Relaxed structures from a DFT study of interstitial Al at the Si core of the basal 90° Shockley partial in SiC (P63mc)

They can include metastable forms and reference structures, such as a clean host or a free molecule. Learned potentials proposed many of the starting structures, and made any amorphous part.

The defect in the dipole's cell (AlC448Si448, charge +3), relaxed in r2SCAN:
897
Lattice="19.5527 -20.1928 -1.5565 17.7566 20.1928 1.5522 0 0 12.3107" pbc="T T T"
C 8.888 -5.505 -0.065
C 17.583 -17.966 -0.018
Si 19.382 -17.34 -0.012
C 19.456 -15.45 -0.014
Si 15.946 -14.789 -0.015
Si 21.248 -14.825 -0.014
C 15.969 -12.905 -0.015
C 21.283 -12.923 -0.015
Si 14.206 -12.27 -0.015
Si 19.513 -12.289 -0.014
Si 24.852 -12.317 -0.021
C 14.202 -10.402 -0.016
C 19.518 -10.398 -0.013
C 24.863 -10.402 -0.015
Si 12.427 -9.787 -0.017
Si 17.74 -9.766 -0.013
Si 23.079 -9.765 -0.013
Si 28.432 -9.774 -0.016
C 12.409 -7.917 -0.021
C 17.716 -7.875 -0.012
C 23.069 -7.852 -0.01
C 28.441 -7.833 -0.009
Si 8.881 -7.352 -0.037
Si 14.167 -7.282 -0.014
Si 19.483 -7.245 -0.011
Si 24.846 -7.219 -0.008
Si 30.236 -7.227 -0.015
C 14.126 -5.407 -0.011
C 19.43 -5.354 -0.009
C 24.814 -5.299 -0.002
C 30.264 -5.283 -0.014
Si 10.642 -4.887 -0.021
Si 5.411 -4.814 -0.023
Si 15.868 -4.75 -0.008
Si 21.188 -4.714 -0.009
Si 26.594 -4.669 0.04
Si 32.113 -4.734 -0.007
C 10.652 -3.057 -0.011
C 5.492 -2.928 -0.021
C 15.769 -2.859 -0.001
C 21.076 -2.815 -0.011
C 32.24 -2.819 -0.011
Si 13.982 -2.255 0.002
Si 30.511 -2.252 0.042
Si 3.795 -2.24 0.009
Si 19.249 -2.2 -0.006
Si 24.578 -2.128 0.023
C 13.781 -0.368 0.026
C 19.049 -0.315 -0.004
C 36.017 -0.306 -0.01
C 26.518 -2.721 0.102
C 4.057 -0.347 0.068
Si 5.937 0.241 0.121
Si 11.987 0.227 0.069
Si 27.017 0.663 0.451
Si 9.405 0.202 1.199
C 8.072 -3.029 1.361
Si 24.977 0.547 1.442
C 8.967 2.094 1.411
C 20.235 -17.982 1.53
C 22.121 -15.468 1.527
C 16.807 -15.434 1.522
Si 23.923 -14.855 1.52
Si 18.59 -14.807 1.524
C 13.324 -12.883 1.524
C 18.622 -12.914 1.524
C 23.953 -12.942 1.52
Si 16.857 -12.279 1.524
Si 22.178 -12.3 1.524
C 11.547 -10.41 1.523
C 16.857 -10.399 1.524
C 22.188 -10.398 1.526
C 27.538 -10.411 1.522
Si 9.77 -9.804 1.521
Si 15.082 -9.775 1.524
Si 20.405 -9.766 1.526
Si 25.757 -9.767 1.525
C 9.763 -7.944 1.509
C 15.059 -7.894 1.523
C 20.386 -7.866 1.528
C 25.758 -7.838 1.529
Si 11.527 -7.323 1.524
Si 16.819 -7.258 1.527
Si 22.158 -7.235 1.529
Si 27.544 -7.212 1.538
C 6.256 -5.458 1.514
C 11.506 -5.465 1.527
C 16.767 -5.373 1.53
C 22.109 -5.337 1.531
C 27.553 -5.277 1.55
Si 8.029 -4.877 1.455
Si 13.238 -4.787 1.527
Si 18.517 -4.729 1.531
Si 23.874 -4.692 1.537
Si 29.383 -4.695 1.549
C 2.893 -2.873 1.54
C 13.165 -2.898 1.54
C 18.405 -2.835 1.533
C 23.754 -2.791 1.544
C 29.464 -2.779 1.549
Si 6.375 -2.36 1.524
Si 11.393 -2.312 1.524
Si 16.6 -2.218 1.54
Si 21.909 -2.18 1.537
Si 33.16 -2.182 1.549
C 1.349 -0.319 1.548
C 21.682 -0.295 1.531
C 33.368 -0.287 1.495
Si 19.874 0.329 1.54
Si 35.187 0.34 1.521
C 3.356 2.193 1.548
C 14.378 2.177 1.549
C 19.718 2.219 1.541
C 30.089 2.298 1.547
Si 5.186 2.794 1.542
Si 10.751 2.754 1.514
Si 16.146 2.821 1.545
Si 21.453 2.869 1.541
Si 31.878 2.91 1.54
C 5.249 4.696 1.533
C 10.687 4.659 1.53
C 16.065 4.711 1.542
C 21.392 4.748 1.544
C 31.922 4.782 1.537
Si 7.057 5.303 1.507
Si 12.467 5.312 1.539
Si 17.832 5.354 1.542
Si 28.423 5.472 1.545
C 7.076 7.228 1.526
C 12.442 7.225 1.54
C 17.796 7.249 1.542
C 23.116 7.283 1.545
C 28.424 7.325 1.538
Si 10.654 7.846 1.537
Si 16.011 7.866 1.543
Si 21.337 7.889 1.543
Si 26.647 7.923 1.545
C 10.657 9.771 1.542
C 16.006 9.762 1.544
C 21.327 9.764 1.541
C 26.642 9.777 1.536
Si 14.231 10.394 1.544
Si 19.557 10.394 1.543
Si 24.864 10.386 1.538
C 24.864 12.25 1.533
C 14.252 12.305 1.548
C 19.572 12.285 1.544
Si 16.046 12.922 1.547
Si 21.348 12.898 1.541
C 16.1 14.821 1.549
C 21.39 14.779 1.542
Si 17.902 15.445 1.549
Si 27.632 -2.163 1.622
C 11.153 -0.422 1.591
C 16.386 -0.333 1.557
C 28.179 -0.261 1.587
Si 3.16 0.301 1.565
Si 14.563 0.284 1.582
Si 29.985 0.443 1.561
C 24.893 2.397 1.555
Si 26.637 3.034 1.613
C 26.658 4.863 1.572
Si 23.137 5.41 1.55
C 18.013 17.343 1.554
Si 16.275 17.991 1.551
C 6.747 -0.524 1.756
C 8.277 -0.528 2.47
Si 8.808 -2.359 2.904
Si 8.881 -7.339 3.043
C 8.877 -5.481 3.018
Si 10.616 -4.831 3.047
Si 24.654 -2.131 3.048
C 30.833 -0.259 3.012
C 24.387 -0.248 3.016
Si 7.943 2.716 2.97
C 7.954 4.64 3.025
C 17.578 -17.966 3.061
Si 19.376 -17.34 3.066
C 19.453 -15.45 3.063
Si 15.953 -14.779 3.062
Si 21.245 -14.824 3.063
C 15.975 -12.899 3.063
C 21.281 -12.923 3.062
Si 14.209 -12.273 3.064
Si 19.511 -12.289 3.064
Si 24.854 -12.319 3.057
C 14.204 -10.405 3.063
C 19.517 -10.398 3.065
C 24.865 -10.403 3.063
Si 12.43 -9.792 3.061
Si 17.739 -9.768 3.064
Si 23.081 -9.764 3.065
Si 28.432 -9.773 3.065
C 12.415 -7.927 3.057
C 17.715 -7.876 3.066
C 23.072 -7.849 3.067
C 28.441 -7.836 3.075
Si 14.169 -7.283 3.061
Si 19.482 -7.246 3.067
Si 24.851 -7.214 3.069
Si 30.236 -7.224 3.081
C 14.129 -5.408 3.062
C 19.428 -5.356 3.07
C 24.825 -5.294 3.069
C 30.265 -5.297 3.093
Si 5.412 -4.819 3.063
Si 15.867 -4.748 3.069
Si 21.186 -4.715 3.071
Si 32.097 -4.712 3.08
Si 26.611 -4.647 3.082
C 5.498 -2.942 3.071
C 10.574 -2.938 3.054
C 15.765 -2.855 3.076
C 21.068 -2.82 3.073
C 32.19 -2.808 3.079
C 26.564 -2.697 3.081
Si 3.791 -2.25 3.079
Si 13.973 -2.248 3.084
Si 19.246 -2.202 3.075
Si 30.429 -2.127 3.093
C 3.975 -0.352 3.107
C 13.695 -0.367 3.139
C 19.038 -0.317 3.073
C 36.006 -0.305 3.072
Si 5.77 0.239 3.144
Si 0.517 0.321 3.091
Si 17.235 0.311 3.085
Si 22.517 0.362 3.058
Si 32.588 0.365 3.051
C 6.07 2.13 3.065
C 11.66 2.119 3.085
C 17.065 2.203 3.081
C 22.344 2.246 3.083
C 32.713 2.253 3.069
C 27.524 2.363 3.126
Si 2.495 2.829 3.09
Si 13.449 2.78 3.089
Si 18.814 2.844 3.079
Si 24.049 2.942 3.111
Si 34.498 2.875 3.073
Si 29.276 3.012 3.088
C 13.375 4.68 3.08
C 18.737 4.729 3.08
C 24.025 4.804 3.101
C 29.297 4.85 3.075
Si 9.758 5.274 3.064
Si 15.153 5.333 3.082
Si 20.492 5.375 3.082
Si 31.072 5.443 3.078
Si 25.772 5.458 3.11
C 9.757 7.206 3.075
C 15.121 7.237 3.082
C 20.461 7.261 3.082
C 25.767 7.314 3.089
Si 7.977 7.855 3.069
Si 13.332 7.854 3.082
Si 18.679 7.877 3.081
Si 23.988 7.909 3.085
Si 29.309 7.926 3.079
C 13.331 9.765 3.084
C 18.671 9.763 3.081
C 23.981 9.77 3.078
Si 11.554 10.408 3.083
Si 16.899 10.395 3.083
Si 22.208 10.391 3.08
C 11.569 12.341 3.087
C 16.919 12.295 3.085
C 22.216 12.269 3.079
Si 13.373 12.933 3.089
Si 18.703 12.914 3.084
Si 23.99 12.869 3.072
C 13.42 14.839 3.093
C 18.756 14.805 3.087
Si 20.544 15.425 3.084
Si 15.238 15.456 3.091
C 15.348 17.359 3.093
Si 18.921 17.977 3.094
Si 11.816 0.218 3.186
Si 27.887 0.566 3.44
Si 8.34 0.212 4.291
C 8.058 -3.008 4.494
Si 29.983 0.541 4.463
C 8.796 2.08 4.501
C 20.234 -17.98 4.603
C 22.12 -15.466 4.601
C 16.804 -15.435 4.601
Si 23.922 -14.853 4.595
Si 18.589 -14.808 4.603
C 13.321 -12.89 4.602
C 18.622 -12.915 4.603
C 23.952 -12.941 4.595
Si 16.857 -12.279 4.603
Si 22.178 -12.299 4.6
C 11.548 -10.411 4.6
C 16.857 -10.399 4.603
C 22.188 -10.397 4.603
C 27.537 -10.413 4.6
Si 9.771 -9.805 4.596
Si 15.082 -9.773 4.602
Si 20.406 -9.765 4.603
Si 25.758 -9.764 4.602
C 9.764 -7.946 4.582
C 15.058 -7.892 4.602
C 20.389 -7.863 4.605
C 25.758 -7.834 4.607
Si 11.525 -7.321 4.587
Si 16.818 -7.257 4.604
Si 22.162 -7.231 4.606
Si 27.54 -7.195 4.614
C 6.257 -5.464 4.596
C 11.505 -5.459 4.58
C 16.766 -5.373 4.607
C 22.119 -5.329 4.608
C 27.532 -5.249 4.626
Si 8.021 -4.868 4.554
Si 13.244 -4.798 4.601
Si 18.516 -4.73 4.609
Si 23.891 -4.68 4.608
Si 29.338 -4.622 4.616
C 2.896 -2.868 4.62
C 13.179 -2.919 4.611
C 18.402 -2.837 4.612
C 23.802 -2.773 4.599
C 29.337 -2.635 4.61
Si 11.412 -2.365 4.624
Si 6.379 -2.3 4.607
Si 16.6 -2.219 4.616
Si 21.93 -2.178 4.603
Si 33.142 -2.18 4.613
C 1.365 -0.32 4.637
C 16.4 -0.333 4.623
C 21.681 -0.298 4.585
C 33.367 -0.285 4.6
Si 14.588 0.286 4.639
Si 19.874 0.328 4.604
Si 35.175 0.339 4.613
Si 25.103 0.389 4.602
C 3.37 2.187 4.632
C 14.394 2.179 4.622
C 19.713 2.218 4.617
C 24.954 2.281 4.63
C 30.138 2.385 4.609
Si 10.681 2.682 4.598
Si 5.207 2.78 4.625
Si 16.154 2.824 4.62
Si 21.448 2.868 4.62
Si 31.897 2.942 4.61
C 10.654 4.618 4.609
C 5.257 4.685 4.613
C 16.069 4.713 4.619
C 21.389 4.749 4.621
C 26.663 4.825 4.641
C 31.939 4.806 4.612
Si 7.065 5.29 4.586
Si 12.45 5.292 4.616
Si 17.834 5.356 4.62
Si 23.131 5.421 4.629
Si 28.423 5.455 4.626
C 7.079 7.22 4.603
C 12.434 7.214 4.618
C 17.798 7.25 4.62
C 23.112 7.29 4.623
C 28.424 7.315 4.618
Si 10.652 7.847 4.615
Si 16.012 7.867 4.62
Si 21.334 7.892 4.621
Si 26.649 7.92 4.624
C 10.657 9.771 4.62
C 16.007 9.763 4.621
C 21.326 9.765 4.619
C 26.642 9.774 4.614
Si 14.231 10.396 4.623
Si 19.556 10.395 4.621
Si 24.866 10.387 4.616
C 14.252 12.307 4.627
C 19.571 12.284 4.622
C 24.866 12.253 4.61
Si 16.045 12.923 4.626
Si 21.347 12.896 4.619
C 16.1 14.82 4.629
C 21.39 14.777 4.621
Si 17.901 15.446 4.627
C 18.012 17.346 4.633
Si 16.272 17.991 4.634
Si 27.383 -2.075 4.673
C 6.595 -0.404 4.686
Si 3.188 0.296 4.664
Si 26.66 2.972 4.67
C 11.022 -0.535 4.834
C 26.894 -0.241 4.772
C 9.482 -0.556 5.511
Si 8.974 -2.387 5.969
C 17.584 -17.965 6.134
Si 19.382 -17.34 6.141
C 19.457 -15.45 6.141
Si 15.945 -14.789 6.139
Si 21.248 -14.825 6.141
C 15.969 -12.905 6.141
C 21.283 -12.923 6.14
Si 14.207 -12.269 6.139
Si 19.513 -12.289 6.14
Si 24.852 -12.316 6.134
C 14.202 -10.402 6.139
C 19.518 -10.398 6.141
C 24.863 -10.401 6.14
Si 12.427 -9.787 6.138
Si 17.74 -9.766 6.141
Si 23.08 -9.763 6.142
Si 28.432 -9.772 6.139
C 12.409 -7.917 6.134
C 17.716 -7.875 6.143
C 23.072 -7.848 6.145
C 28.441 -7.835 6.147
Si 8.881 -7.352 6.118
Si 14.167 -7.282 6.141
Si 19.483 -7.245 6.144
Si 24.851 -7.21 6.146
Si 30.234 -7.216 6.142
C 8.888 -5.505 6.09
C 14.126 -5.407 6.145
C 19.429 -5.354 6.146
C 30.259 -5.288 6.142
Si 10.642 -4.887 6.134
Si 5.411 -4.814 6.132
Si 15.868 -4.75 6.147
Si 21.189 -4.713 6.145
Si 32.086 -4.697 6.147
C 10.652 -3.057 6.145
C 5.493 -2.928 6.135
C 21.074 -2.816 6.142
C 32.164 -2.784 6.141
Si 19.25 -2.201 6.148
Si 30.383 -2.115 6.127
C 24.229 -0.267 6.104
C 36.02 -0.306 6.142
C 30.641 -0.22 6.061
Si 22.476 0.35 6.129
Si 32.514 0.377 6.113
C 11.687 2.12 6.141
C 32.7 2.256 6.146
Si 7.954 2.72 6.089
C 7.958 4.644 6.124
Si 9.759 5.278 6.144
Si 7.977 7.855 6.146
C 24.825 -5.29 6.151
Si 26.61 -4.633 6.182
C 15.768 -2.859 6.155
C 26.562 -2.687 6.239
Si 13.982 -2.255 6.157
Si 3.796 -2.24 6.164
Si 24.625 -2.122 6.163
C 13.781 -0.368 6.181
C 4.058 -0.347 6.224
C 19.049 -0.316 6.154
Si 11.987 0.227 6.225
Si 0.513 0.322 6.162
Si 17.229 0.31 6.166
C 6.101 2.139 6.181
C 17.063 2.202 6.162
C 22.343 2.243 6.152
C 27.518 2.348 6.219
Si 2.492 2.833 6.164
Si 13.461 2.792 6.152
Si 18.814 2.841 6.159
Si 24.056 2.936 6.154
Si 34.492 2.872 6.151
Si 29.268 2.959 6.163
C 13.38 4.687 6.155
C 18.737 4.727 6.159
C 24.027 4.798 6.158
C 29.293 4.82 6.161
Si 15.156 5.336 6.156
Si 20.492 5.374 6.16
Si 25.778 5.442 6.176
Si 31.065 5.432 6.153
C 9.758 7.209 6.152
C 15.122 7.238 6.158
C 20.461 7.26 6.16
C 25.769 7.304 6.164
Si 13.333 7.854 6.156
Si 18.679 7.877 6.16
Si 23.99 7.905 6.161
Si 29.31 7.926 6.155
C 13.333 9.763 6.16
C 18.671 9.763 6.16
C 23.983 9.767 6.156
Si 11.556 10.405 6.161
Si 16.898 10.395 6.161
Si 22.209 10.39 6.157
C 11.575 12.329 6.168
C 16.919 12.295 6.164
C 22.217 12.267 6.157
Si 13.372 12.939 6.168
Si 18.703 12.915 6.162
Si 23.991 12.866 6.151
C 13.419 14.845 6.172
C 18.756 14.806 6.165
Si 20.545 15.427 6.163
Si 15.233 15.459 6.168
C 15.34 17.361 6.169
Si 18.924 17.977 6.174
Si 5.937 0.241 6.276
Si 27.167 0.54 6.511
Si 9.405 0.202 7.355
C 8.072 -3.029 7.516
Si 8.03 -4.877 7.611
C 33.377 -0.283 7.638
Si 29.934 0.414 7.641
Si 25.071 0.531 7.55
C 8.967 2.094 7.567
C 20.235 -17.981 7.684
C 22.121 -15.467 7.682
C 16.809 -15.431 7.677
Si 23.923 -14.854 7.675
Si 18.592 -14.805 7.678
C 13.324 -12.88 7.679
C 18.623 -12.913 7.679
C 23.953 -12.941 7.675
Si 16.858 -12.278 7.678
Si 22.178 -12.3 7.678
C 11.547 -10.41 7.678
C 16.858 -10.398 7.679
C 22.188 -10.398 7.68
C 27.538 -10.411 7.678
Si 9.77 -9.804 7.676
Si 15.082 -9.774 7.679
Si 20.405 -9.766 7.681
Si 25.757 -9.765 7.679
C 9.763 -7.943 7.664
C 15.059 -7.894 7.678
C 20.386 -7.866 7.683
C 25.759 -7.836 7.684
Si 11.527 -7.323 7.679
Si 16.819 -7.258 7.682
Si 22.158 -7.235 7.683
Si 27.545 -7.206 7.686
C 6.257 -5.458 7.669
C 11.506 -5.465 7.682
C 16.767 -5.373 7.685
C 22.11 -5.337 7.685
C 27.554 -5.274 7.698
Si 13.238 -4.787 7.683
Si 18.517 -4.73 7.685
Si 23.875 -4.69 7.683
Si 29.381 -4.664 7.691
C 2.893 -2.873 7.694
C 13.165 -2.898 7.695
C 18.405 -2.836 7.688
C 23.755 -2.79 7.679
C 29.452 -2.757 7.701
Si 6.375 -2.36 7.679
Si 11.393 -2.312 7.679
Si 16.599 -2.218 7.695
Si 21.914 -2.18 7.683
Si 33.133 -2.176 7.675
Si 27.659 -2.106 7.738
C 11.153 -0.422 7.746
C 1.349 -0.319 7.702
C 16.386 -0.333 7.713
C 21.69 -0.297 7.685
Si 3.16 0.301 7.72
Si 14.562 0.284 7.737
Si 19.879 0.328 7.695
Si 35.185 0.339 7.669
C 3.356 2.193 7.703
C 14.378 2.177 7.704
C 19.72 2.219 7.697
C 30.085 2.295 7.701
C 24.915 2.377 7.707
Si 5.187 2.794 7.697
Si 10.751 2.755 7.669
Si 16.146 2.821 7.7
Si 21.457 2.867 7.693
Si 31.869 2.906 7.686
Si 26.659 2.993 7.746
C 5.249 4.696 7.689
C 10.686 4.659 7.685
C 16.064 4.711 7.697
C 21.393 4.747 7.699
C 26.667 4.839 7.727
C 31.922 4.781 7.692
Si 7.057 5.303 7.662
Si 12.467 5.312 7.694
Si 17.832 5.355 7.697
Si 23.139 5.406 7.704
Si 28.424 5.468 7.694
C 7.076 7.228 7.681
C 12.442 7.225 7.696
C 17.796 7.249 7.698
C 23.117 7.28 7.701
C 28.424 7.323 7.693
Si 10.654 7.848 7.693
Si 16.01 7.867 7.698
Si 21.337 7.888 7.698
Si 26.648 7.921 7.699
C 10.657 9.771 7.699
C 16.005 9.763 7.699
C 21.328 9.763 7.697
C 26.642 9.776 7.69
Si 14.229 10.396 7.7
Si 19.557 10.394 7.698
Si 24.865 10.385 7.693
C 24.865 12.249 7.689
C 14.251 12.308 7.705
C 19.572 12.284 7.699
Si 16.044 12.924 7.703
Si 21.349 12.897 7.696
C 16.097 14.821 7.706
C 21.391 14.778 7.697
Si 17.899 15.445 7.705
C 18.009 17.343 7.71
Si 16.269 17.991 7.706
C 6.746 -0.524 7.911
C 28.162 -0.244 7.892
C 8.277 -0.528 8.625
Si 8.808 -2.359 9.059
C 30.854 -0.234 9.117
Si 7.943 2.716 9.125
C 17.58 -17.964 9.215
Si 19.38 -17.338 9.22
C 19.454 -15.449 9.219
Si 15.96 -14.771 9.217
Si 21.246 -14.824 9.218
C 15.977 -12.895 9.219
C 21.281 -12.922 9.217
Si 14.21 -12.271 9.219
Si 19.512 -12.289 9.219
Si 24.854 -12.319 9.212
C 14.204 -10.404 9.219
C 19.517 -10.398 9.22
C 24.864 -10.402 9.218
Si 12.43 -9.791 9.216
Si 17.739 -9.767 9.219
Si 23.079 -9.766 9.219
Si 28.432 -9.772 9.219
C 12.415 -7.927 9.212
C 17.715 -7.876 9.221
C 23.069 -7.852 9.222
C 28.439 -7.832 9.23
Si 8.881 -7.339 9.198
Si 14.169 -7.283 9.216
Si 19.482 -7.246 9.222
Si 24.847 -7.219 9.221
Si 30.232 -7.216 9.237
C 8.877 -5.481 9.173
C 14.129 -5.408 9.218
C 19.428 -5.356 9.225
C 24.818 -5.302 9.222
Si 5.412 -4.819 9.218
Si 10.616 -4.831 9.203
Si 15.868 -4.748 9.224
Si 21.186 -4.716 9.223
Si 26.598 -4.668 9.211
Si 32.093 -4.702 9.234
C 5.498 -2.942 9.226
C 10.574 -2.938 9.21
C 15.765 -2.855 9.232
C 21.069 -2.821 9.223
C 32.183 -2.796 9.241
C 26.521 -2.723 9.174
Si 3.791 -2.25 9.234
Si 13.973 -2.249 9.239
Si 19.247 -2.202 9.227
Si 24.625 -2.132 9.181
Si 30.433 -2.094 9.209
C 19.04 -0.318 9.226
C 36.007 -0.304 9.224
C 24.423 -0.246 9.158
Si 0.518 0.322 9.244
Si 17.235 0.311 9.24
Si 22.532 0.364 9.203
Si 32.613 0.374 9.177
C 6.07 2.13 9.22
C 11.66 2.119 9.24
C 17.065 2.203 9.236
C 22.351 2.245 9.236
C 32.719 2.26 9.222
Si 2.495 2.83 9.245
Si 13.448 2.78 9.244
Si 18.815 2.844 9.233
Si 24.059 2.933 9.249
Si 34.504 2.879 9.223
Si 29.282 3.027 9.223
C 7.954 4.64 9.18
C 13.375 4.68 9.235
C 18.737 4.729 9.235
C 29.298 4.859 9.231
Si 9.758 5.275 9.219
Si 15.153 5.333 9.237
Si 20.492 5.375 9.236
Si 31.075 5.448 9.229
C 9.757 7.207 9.23
C 15.12 7.238 9.237
C 20.461 7.261 9.236
C 25.768 7.311 9.241
Si 7.977 7.855 9.224
Si 13.331 7.856 9.237
Si 18.679 7.877 9.236
Si 23.989 7.908 9.238
Si 29.309 7.926 9.232
C 13.33 9.767 9.239
C 18.671 9.763 9.237
C 23.982 9.769 9.233
Si 11.552 10.413 9.239
Si 16.899 10.395 9.238
Si 22.209 10.391 9.235
C 11.566 12.348 9.246
C 16.92 12.295 9.24
C 22.216 12.269 9.234
Si 13.369 12.945 9.242
Si 18.703 12.914 9.239
Si 23.99 12.869 9.227
C 18.756 14.805 9.241
C 13.41 14.853 9.246
Si 20.544 15.425 9.238
Si 15.23 15.461 9.244
C 15.332 17.363 9.244
Si 18.921 17.977 9.247
C 30.255 -5.27 9.253
C 3.975 -0.352 9.263
C 13.695 -0.367 9.294
Si 5.77 0.239 9.299
Si 11.816 0.218 9.341
C 27.538 2.365 9.315
C 24.029 4.797 9.254
Si 25.775 5.453 9.254
Si 27.853 0.564 9.556
Si 8.34 0.212 10.446
Si 30.125 0.637 10.527
C 8.058 -3.008 10.649
C 9.764 -7.946 10.737
Si 11.525 -7.321 10.742
C 11.505 -5.459 10.735
Si 8.021 -4.868 10.71
Si 33.166 -2.178 10.749
C 21.686 -0.297 10.732
C 33.368 -0.284 10.749
C 8.796 2.08 10.656
Si 7.065 5.29 10.742
C 20.234 -17.979 10.759
C 22.12 -15.466 10.756
C 16.806 -15.434 10.757
Si 23.922 -14.853 10.75
Si 18.591 -14.807 10.759
C 13.321 -12.888 10.758
C 18.622 -12.914 10.758
C 23.952 -12.941 10.751
Si 16.859 -12.277 10.759
Si 22.178 -12.3 10.756
C 11.548 -10.409 10.755
C 16.857 -10.398 10.759
C 22.188 -10.398 10.758
C 27.537 -10.412 10.755
Si 9.771 -9.805 10.751
Si 15.082 -9.772 10.757
Si 20.405 -9.765 10.759
Si 25.757 -9.766 10.758
C 15.058 -7.892 10.757
C 20.387 -7.864 10.761
C 25.756 -7.834 10.763
Si 16.818 -7.257 10.76
Si 22.16 -7.233 10.761
Si 27.538 -7.203 10.768
C 6.257 -5.464 10.751
C 16.766 -5.373 10.763
C 22.116 -5.331 10.763
C 27.522 -5.241 10.781
Si 13.244 -4.798 10.757
Si 18.517 -4.73 10.764
Si 23.886 -4.687 10.761
Si 29.324 -4.641 10.783
C 2.895 -2.868 10.774
C 13.179 -2.919 10.767
C 18.404 -2.837 10.767
C 23.795 -2.774 10.751
C 29.333 -2.553 10.812
Si 11.412 -2.365 10.78
Si 6.379 -2.3 10.762
Si 16.601 -2.219 10.771
Si 21.921 -2.179 10.755
Si 27.162 -2.189 10.778
C 6.594 -0.404 10.841
C 1.364 -0.319 10.793
C 16.4 -0.333 10.778
Si 3.188 0.296 10.82
Si 14.588 0.286 10.794
Si 19.873 0.329 10.755
Si 35.186 0.342 10.765
Si 25.074 0.398 10.762
C 3.37 2.187 10.787
C 14.394 2.179 10.777
C 19.714 2.219 10.77
C 24.957 2.281 10.79
C 30.153 2.429 10.765
Si 10.681 2.682 10.753
Si 5.207 2.78 10.781
Si 16.154 2.824 10.775
Si 21.448 2.869 10.77
Si 26.654 2.997 10.824
Si 31.923 2.966 10.762
C 10.653 4.618 10.765
C 5.256 4.685 10.769
C 16.069 4.713 10.774
C 21.39 4.749 10.774
C 26.659 4.839 10.797
C 31.945 4.819 10.769
Si 12.45 5.292 10.771
Si 17.834 5.356 10.774
Si 23.131 5.421 10.778
Si 28.422 5.461 10.78
C 7.079 7.22 10.759
C 12.434 7.214 10.773
C 17.798 7.25 10.775
C 23.113 7.289 10.776
C 28.424 7.318 10.775
Si 10.652 7.848 10.77
Si 16.012 7.867 10.775
Si 21.334 7.892 10.775
Si 26.648 7.922 10.777
C 10.656 9.772 10.775
C 16.006 9.763 10.776
C 21.326 9.765 10.774
C 26.642 9.775 10.768
Si 14.231 10.397 10.776
Si 19.556 10.395 10.776
Si 24.865 10.387 10.77
C 14.252 12.308 10.778
C 19.571 12.284 10.777
C 24.866 12.254 10.765
Si 16.046 12.923 10.778
Si 21.347 12.896 10.774
C 16.099 14.821 10.78
C 21.39 14.777 10.775
Si 17.901 15.447 10.78
C 18.011 17.346 10.785
Si 16.271 17.992 10.779
C 11.022 -0.535 10.99
C 26.915 -0.264 10.972
C 9.482 -0.556 11.667
Al 28.741 -0.722 11.823
Si 8.974 -2.387 12.124
C 30.657 -0.238 12.235
Si 7.954 2.72 12.244
C 24.219 -0.267 12.265
Si 0.514 0.323 12.319
Si 17.229 0.311 12.32
Si 22.456 0.354 12.283
Si 32.566 0.386 12.272
C 6.1 2.139 12.337
C 11.687 2.12 12.296
C 17.063 2.202 12.317
C 22.337 2.245 12.306
C 32.702 2.259 12.302
Si 2.493 2.833 12.319
Si 13.461 2.792 12.307
Si 18.814 2.842 12.313
Si 24.044 2.947 12.31
Si 34.502 2.876 12.308
Si 29.266 2.969 12.33
C 7.958 4.644 12.279
C 13.38 4.687 12.31
C 18.737 4.727 12.314
C 24.024 4.805 12.311
C 29.291 4.822 12.318
Si 9.759 5.278 12.299
Si 15.156 5.336 12.311
Si 20.493 5.374 12.315
Si 31.067 5.437 12.311
Si 25.772 5.456 12.33
C 9.758 7.209 12.307
C 15.122 7.239 12.313
C 20.461 7.26 12.315
C 25.767 7.312 12.318
Si 7.977 7.855 12.301
Si 13.333 7.854 12.311
Si 18.679 7.877 12.315
Si 23.988 7.908 12.315
Si 29.309 7.929 12.311
C 13.333 9.764 12.314
C 18.671 9.763 12.315
C 23.981 9.77 12.31
Si 11.556 10.404 12.314
Si 16.898 10.395 12.315
Si 22.208 10.391 12.313
C 11.574 12.332 12.32
C 16.919 12.295 12.317
C 22.216 12.268 12.312
Si 13.376 12.933 12.318
Si 18.703 12.915 12.316
Si 23.99 12.866 12.306
C 13.424 14.84 12.319
C 18.756 14.806 12.318
Si 20.545 15.428 12.317
Si 15.241 15.457 12.32
C 15.35 17.36 12.32
Si 18.923 17.978 12.327
C 27.499 2.387 12.38
